Relaxed structures from a DFT study of these cases:
- an O vacancy with added H near the interface of amorphous HfO2 on amorphous In3GaZn2O8
- an O vacancy near the interface of amorphous HfO2 on amorphous In3GaZn2O8

They can include metastable forms and reference structures, such as a clean host or a free molecule. Learned potentials proposed many of the starting structures, and made any amorphous part.

A periodic cell (Ga10HHf40In30O159Zn20, charge +1), relaxed in HSE06:
260
Lattice="11 0 0 0 11 0 0 0 26.6804" pbc="T T T"
O 4.333 5.795 0.328
In 1.717 9.257 0.275
O 5.057 0.035 0.532
O 3.478 8.3 0.719
Ga 0.826 4.088 0.762
O 10.501 5.403 0.913
In 9.639 1.832 0.965
Zn 5.068 1.894 1.115
O 0.411 7.791 1.119
O 7.031 5.318 1.43
Zn 6.901 7.405 1.429
O 7.427 9.684 1.476
O 8.855 7.366 1.564
In 9.606 9.407 1.798
In 1.898 0.952 1.939
O 0.599 2.598 1.916
O 0.692 10.224 1.901
O 1.937 5.077 1.972
In 4.848 9.53 1.966
In 3.658 6.537 2.112
Zn 7.21 0.418 2.323
O 3.559 2.16 2.439
Zn 5.941 4.139 2.447
In 8.896 5.279 2.352
Ga 0.732 6.471 2.409
O 9.23 0.42 2.488
O 6.446 2.292 2.519
O 9.173 3.217 2.774
O 5.377 7.637 2.762
O 3.105 10.418 2.922
Zn 3.021 3.829 3.269
O 2.116 7.373 3.27
O 4.605 5.045 3.443
O 5.756 10.711 3.56
O 10.488 5.983 3.657
In 1.519 9.264 3.696
Zn 4.199 0.853 3.852
O 10.243 9.102 3.888
Zn 7.769 2.446 3.974
In -0.001 3.35 4.007
O 7.892 5.627 4.245
O 0.647 1.279 4.314
In 9.924 0.12 4.524
In 5.754 6.579 4.665
In 9.218 7.392 4.671
O 1.844 3.99 4.755
O 7.99 0.674 4.945
O 7.261 8.096 4.878
In 6.609 9.933 5.327
O 3.444 1.302 5.515
O 9.793 3.662 5.645
O 7.06 3.092 5.687
O 3.811 6.894 5.675
O 1.828 9.302 5.746
Ga 8.086 4.65 5.855
In 2.586 5.248 6.221
In 1.506 1.088 6.256
O 4.721 9.693 6.333
O 6.31 5.508 6.352
O 10.625 0 6.529
Ga 3.328 8.456 6.51
O 9.89 7.886 6.559
Ga 4.234 0.388 6.914
In 7.61 1.417 6.946
Zn 5.498 3.587 6.864
Zn 0.296 9.142 6.971
O 7.418 10.352 7.212
O 5.549 1.557 7.392
O 3.825 4.242 7.49
O 8.803 5.272 7.468
O 1.009 5.47 7.496
In 10.559 3.934 7.669
O 2.721 0.264 7.93
O 0.827 2.209 7.926
Ga 9.153 7.001 7.947
O 9.059 2.278 8.083
Zn 6.363 6.027 8.172
O 2.801 8.084 8.242
In 10.287 0.549 8.562
O 7.54 7.515 8.748
O 6.324 4.061 8.816
O 0.457 9.736 8.864
Zn 1.474 6.687 8.975
In 7.02 9.614 9.078
Zn 2.126 1.886 9.35
O 10.408 6.979 9.303
Zn 5.412 1.301 9.389
In 4.294 4.441 9.529
In 2.595 9.744 9.529
O 5.009 10.37 9.586
O 7.268 1.243 9.749
O 9.019 10.004 9.741
In 8.003 3.326 9.765
O 10.014 4.194 9.805
O 5.262 6.393 9.838
O 3.976 2.427 9.886
Ga 10.492 8.761 10.249
O 2.659 5.629 10.254
O 10.413 1.16 10.522
O 1.334 8.025 10.703
O 2.314 0.401 10.761
Ga 9.785 5.854 10.79
In 7.003 7.004 10.979
In 8.513 0.539 11.234
O 1.637 2.922 11.185
O 7.992 5.211 11.207
In 3.786 7.143 11.154
O 6.632 9.023 11.15
O 9.149 7.609 11.326
Ga 5.163 10.094 11.519
In 10.6 2.987 11.588
O 3.582 9.109 11.576
Zn 0.732 0.341 11.827
O 8.511 2.649 11.799
In 3.551 1.884 11.905
O 4.029 4.021 12.113
In 2.023 4.748 12.094
O 10.782 9.646 12.08
O 10.869 5.188 12.176
O 5.428 0.845 12.264
O 5.432 6.675 12.567
In 1.334 8.3 12.772
Zn 8.011 4.138 12.94
O 8.031 10.634 13.005
In 9.135 8.739 13.077
O 10.865 1.475 13.172
O 2.606 6.564 13.159
Ga 4.966 5.026 13.277
O 2.712 1.023 13.613
O 5.264 9.804 13.704
O 6.326 3.922 13.83
O 10.719 7.452 13.853
O 1.256 3.91 13.957
Zn 5.88 7.97 13.999
Hf 6.434 0.336 14.137
O 7.748 7.741 14.134
Zn 3.416 10.348 14.345
O 9.182 4.562 14.425
Hf 10.975 5.541 14.364
O 2.256 8.766 14.622
Zn 9.839 0.726 14.746
Hf 1.238 2.011 14.683
O 4.34 5.311 15.014
H 5.125 1.877 15.106
Hf 3.121 7.006 15.336
O 8.113 0.414 15.377
O 0.535 10.951 15.402
Zn 8.352 6.772 15.615
O 10.489 2.442 15.678
O 4.886 7.989 15.687
Hf 5.861 4.007 15.826
O 1.491 5.896 15.813
O 10.018 5.939 16.243
O 5.87 10.893 16.166
O 2.494 2.353 16.257
O 7.457 2.794 16.322
O 3.139 10.698 16.298
Hf 9.27 3.841 16.436
O 6.932 5.534 16.388
Hf 1.38 9.742 16.709
Hf 4.318 1.182 16.95
O 7.639 7.971 17.08
O 2.455 7.838 17.236
Hf 5.803 8.977 17.197
Hf 7.778 0.923 17.303
O 4.721 3.304 17.284
O 10.783 8.304 17.381
O 0.121 4.13 17.604
Hf 0.648 6.433 17.634
O 9.473 10.722 17.675
Hf 1.978 3.325 17.912
O 9.229 2.124 18.217
O 8.611 4.689 18.184
O 5.961 1.288 18.373
Hf 7.094 6.079 18.373
O 5.324 7.473 18.444
Hf 9.046 8.847 18.357
O 4.492 9.975 18.504
O 7.216 10.059 18.503
O 1.291 10.705 18.485
O 3.362 1.927 18.711
O 2.181 5.185 18.704
O 0.889 2.163 19.137
Hf 10.48 0.604 19.241
O 5.924 4.852 19.243
Hf 10.025 3.72 19.441
Hf 3.638 8.201 19.443
Hf 5.252 3.028 19.471
O 10.69 5.916 19.494
O 8.355 7.235 19.518
O 1.53 7.763 19.762
O 10.025 9.533 20.001
Hf 5.902 10.739 20.043
Hf 2.491 0.722 20.131
O 6.829 2.517 20.533
Hf 1.535 5.815 20.631
O 3.641 6.586 20.649
O 4.519 1.067 20.747
O 9.817 1.987 20.695
O 8.675 4.559 20.699
O 2.715 9.763 20.762
O 5.055 9.065 20.9
O 0.628 0.23 21.014
O 0.455 4.039 21.037
O 4.303 3.725 21.159
Hf 9.312 6.374 21.155
Hf 0.708 9.111 21.206
O 7.332 10.658 21.38
O 2.292 1.973 21.739
O 0.119 7.017 21.876
Hf 7.507 3.54 22.036
Hf 0.297 2.189 22.097
O 8.061 7.632 22.114
Hf 4.389 5.526 22.248
O 6.408 5.248 22.394
O 2.257 5.668 22.527
Hf 3.903 9.176 22.627
Hf 4.16 2.186 22.673
Hf 8.219 9.549 22.676
O 1.969 8.596 22.832
O 10.233 9.425 22.801
O 4.206 0.073 23.133
O 8.853 5.357 23.064
O 6.206 2.394 23.265
O 8.924 2.634 23.282
O 4.798 7.406 23.271
O 4.039 4.079 23.645
O 0.593 0.712 23.725
O 0.437 3.286 23.827
Hf 7.27 6.611 23.813
Hf 1.356 6.894 23.831
O 8.628 10.933 24.248
O 7.286 8.669 24.269
O 3.219 1.86 24.578
Hf 9.725 4.242 24.569
Hf 7.55 1.717 24.678
Hf 10.521 10.273 24.7
O 6.145 0.219 24.943
O 10.941 5.939 24.906
O 3.761 9.232 24.852
O 5.764 5.833 25.007
O 2.818 6.331 25.038
O 0.598 8.531 25.245
Hf 4.136 0.149 25.28
Hf 1.173 1.927 25.267
O 8.03 3.533 25.47
O 8.434 6.257 25.471
Hf 3.845 4.357 25.616
Hf 4.496 7.417 25.603
Hf 7.3 9.918 26.087
O 10.859 0.59 26.2
O 10.589 3.135 26.211
O 9.303 9.171 26.219
O 2.156 3.537 26.286
Zn 6.753 4.699 26.31
O 5.261 3.211 26.419
Hf 10.033 7.133 26.369
O 2.385 0.313 26.512
O 7.964 0.984 26.625
O 6.054 8.321 26.559

A periodic cell (Ga10Hf40In30O160Zn20), relaxed in r2SCAN:
260
Lattice="11 0 0 0 11 0 0 0 26.6804" pbc="T T T"
O 4.304 5.739 0.313
In 1.709 9.289 0.314
O 5.06 10.981 0.485
Ga 0.809 4.102 0.743
O 3.47 8.271 0.709
O 10.452 5.386 0.852
In 9.598 1.843 0.972
Zn 5.042 1.861 1.075
O 0.396 7.776 1.116
O 6.956 5.301 1.416
Zn 6.882 7.409 1.42
O 8.833 7.348 1.548
O 7.385 9.663 1.468
In 9.608 9.383 1.824
O 0.517 2.638 1.884
O 0.693 10.212 1.931
O 1.906 5.051 2.002
In 4.827 9.524 2
In 3.652 6.489 2.12
In 1.79 0.987 2.18
In 8.848 5.276 2.318
Zn 7.226 0.376 2.391
O 3.527 2.183 2.386
Ga 0.729 6.481 2.424
O 9.224 0.396 2.484
O 6.353 2.228 2.543
Zn 5.925 4.1 2.494
O 9.078 3.205 2.736
O 5.373 7.61 2.742
O 3.12 10.428 2.979
O 2.124 7.347 3.299
Zn 3.002 3.793 3.352
O 4.572 5.014 3.475
O 5.782 10.672 3.583
O 10.502 5.873 3.652
Zn 4.318 0.931 3.778
In 1.558 9.244 3.804
O 10.274 9.064 3.906
Zn 7.735 2.429 3.973
In 10.93 3.47 3.969
O 0.689 1.322 4.206
O 7.863 5.621 4.218
In 9.97 0.121 4.541
In 5.759 6.579 4.664
In 9.238 7.368 4.714
O 1.829 3.837 4.887
O 7.269 8.077 4.918
O 8.015 0.683 4.952
O 3.534 1.434 5.416
In 6.656 9.931 5.384
O 7.02 3.091 5.669
O 9.748 3.674 5.659
O 3.865 6.887 5.749
Ga 8.046 4.661 5.847
O 1.887 9.169 5.864
In 1.558 1.487 6.174
In 2.6 5.255 6.244
O 6.284 5.481 6.362
O 4.748 9.732 6.4
O 10.762 0.144 6.523
O 9.876 8.023 6.584
Ga 3.418 8.434 6.615
Ga 4.245 0.472 6.812
Zn 5.462 3.587 6.847
In 7.632 1.454 6.956
Zn 0.313 9.247 6.976
O 7.496 10.379 7.258
O 5.564 1.575 7.431
O 8.776 5.389 7.435
O 0.968 5.59 7.446
O 3.778 4.168 7.526
In 10.511 4.044 7.677
O 2.727 0.487 7.833
O 0.838 2.382 7.967
Ga 9.114 7.126 7.951
O 9.05 2.353 8.133
Zn 6.438 6.062 8.153
O 2.982 8.12 8.445
In 10.343 0.63 8.554
O 6.352 4.086 8.802
O 7.519 7.601 8.791
O 0.537 9.783 8.894
Zn 1.338 6.656 9.002
In 7.045 9.724 9.147
O 10.356 7.049 9.317
Zn 5.386 1.287 9.403
Zn 2.143 2.098 9.376
In 2.646 10.035 9.373
In 4.361 4.462 9.549
O 4.881 10.368 9.681
O 7.247 1.159 9.759
In 7.992 3.355 9.797
O 10.01 4.296 9.823
O 5.312 6.428 9.779
O 9.094 10.04 9.777
O 4.017 2.463 9.945
O 2.675 5.625 10.188
Ga 10.533 8.801 10.276
O 10.449 1.237 10.526
In 3.666 7.454 10.497
O 1.307 7.877 10.738
O 2.335 0.522 10.759
Ga 9.771 5.933 10.846
In 6.974 7.083 11.04
O 1.673 3.006 11.226
O 6.63 9.135 11.207
In 8.546 0.575 11.264
O 7.979 5.268 11.259
O 9.145 7.673 11.388
In 10.618 3.087 11.564
Ga 5.093 10.104 11.635
Zn 0.759 0.376 11.799
O 8.513 2.696 11.803
O 3.493 9.084 11.75
In 3.582 1.942 11.971
In 2.102 4.854 12.085
O 10.875 9.675 12.091
O 4.083 4.069 12.179
O 10.912 5.248 12.2
O 5.432 0.883 12.326
O 5.426 6.753 12.564
In 1.419 8.309 12.787
Zn 8.068 4.199 12.971
O 10.829 1.52 13.149
In 9.178 8.825 13.127
O 8.149 10.764 13.105
Ga 5.08 5.108 13.278
O 2.249 6.439 13.508
O 2.634 0.966 13.606
O 5.215 9.833 13.72
O 6.418 4.011 13.923
O 1.296 3.873 13.988
O 10.71 7.535 13.95
Zn 5.843 7.998 13.993
Hf 6.376 0.395 14.228
O 7.729 7.904 14.203
Zn 3.362 10.291 14.297
O 9.32 4.601 14.397
Hf 0.127 5.623 14.388
Hf 1.143 2.006 14.593
Zn 9.745 0.7 14.655
O 2.219 8.733 14.752
O 4.438 5.373 15.028
O 5.265 1.873 15.29
O 8.074 0.452 15.447
Hf 3.112 6.92 15.41
O 0.431 10.921 15.376
Zn 8.445 6.76 15.478
O 10.49 2.424 15.72
O 4.863 7.96 15.7
Hf 5.793 3.883 15.861
O 1.553 5.761 16.015
O 2.727 2.353 16.178
O 7.148 5.422 16.203
O 5.87 10.646 16.194
O 10.065 5.969 16.278
O 3.046 10.671 16.267
O 7.518 2.809 16.399
Hf 9.259 3.898 16.393
O 3.619 3.465 16.606
Hf 1.281 9.687 16.639
Hf 4.366 0.938 16.907
O 7.612 7.812 17.095
Hf 5.813 8.845 17.205
Hf 7.816 0.933 17.346
O 2.472 7.804 17.355
O 10.758 8.29 17.397
O 0.071 4.102 17.657
Hf 0.622 6.442 17.72
O 9.456 10.647 17.703
Hf 1.928 3.379 17.935
O 5.654 4.354 18.109
Hf 7.039 5.943 18.149
O 8.568 4.627 18.226
O 5.971 1.29 18.324
O 9.258 2.049 18.291
Hf 8.986 8.766 18.389
O 1.285 10.659 18.448
O 5.282 7.312 18.462
O 4.468 9.923 18.464
O 7.203 9.964 18.541
O 3.439 1.947 18.616
O 2.168 5.128 18.813
O 0.95 2.088 19.134
Hf 10.489 0.536 19.243
Hf 3.541 8.136 19.361
Hf 5.24 2.929 19.517
Hf 9.986 3.663 19.478
O 10.644 5.886 19.521
O 8.243 7.113 19.472
O 1.456 7.709 19.756
Hf 2.509 0.694 20.046
O 9.978 9.446 20.03
Hf 5.897 10.626 20.044
O 6.886 2.737 20.472
O 4.577 1.079 20.685
O 9.849 1.918 20.722
O 8.696 4.538 20.741
Hf 1.477 5.774 20.698
O 3.593 6.595 20.674
O 2.728 9.72 20.696
O 5.081 9.022 20.9
O 0.665 0.172 20.996
O 0.461 3.981 21.033
O 4.337 3.795 21.093
Hf 9.247 6.388 21.136
Hf 0.697 9.079 21.213
O 7.342 10.731 21.353
O 2.327 1.947 21.664
O 0.066 6.992 21.898
Hf 0.334 2.132 22.107
Hf 7.503 3.624 22.12
O 8.033 7.671 22.095
O 6.367 5.317 22.314
Hf 4.346 5.568 22.291
O 2.213 5.649 22.564
Hf 3.896 9.159 22.603
Hf 4.153 2.175 22.663
Hf 8.226 9.592 22.651
O 1.964 8.576 22.807
O 10.237 9.425 22.797
O 4.184 0.065 23.078
O 8.763 5.348 23.082
O 6.19 2.401 23.211
O 8.925 2.633 23.28
O 4.815 7.411 23.269
O 4.012 4.058 23.606
O 0.614 0.686 23.729
O 0.462 3.262 23.801
Hf 7.21 6.674 23.819
Hf 1.313 6.907 23.863
O 7.259 8.732 24.224
O 8.633 10.97 24.218
O 3.226 1.864 24.541
Hf 9.748 4.194 24.546
Hf 7.525 1.716 24.684
Hf 10.501 10.261 24.719
O 3.756 9.213 24.82
O 6.124 0.226 24.895
O 10.884 5.927 24.878
O 5.711 5.785 24.964
O 2.791 6.32 25.02
O 0.579 8.514 25.243
Hf 4.11 0.131 25.262
Hf 1.179 1.88 25.307
O 8.012 3.558 25.44
O 8.352 6.36 25.471
Hf 3.851 4.304 25.597
Hf 4.457 7.399 25.625
Hf 7.255 9.925 26.091
O 10.831 0.564 26.211
O 10.575 3.106 26.163
O 9.263 9.178 26.201
O 5.28 3.128 26.324
O 2.141 3.538 26.267
Zn 6.732 4.702 26.297
O 2.368 0.311 26.442
Hf 9.994 7.134 26.358
O 6.069 8.262 26.491
O 7.928 0.988 26.603
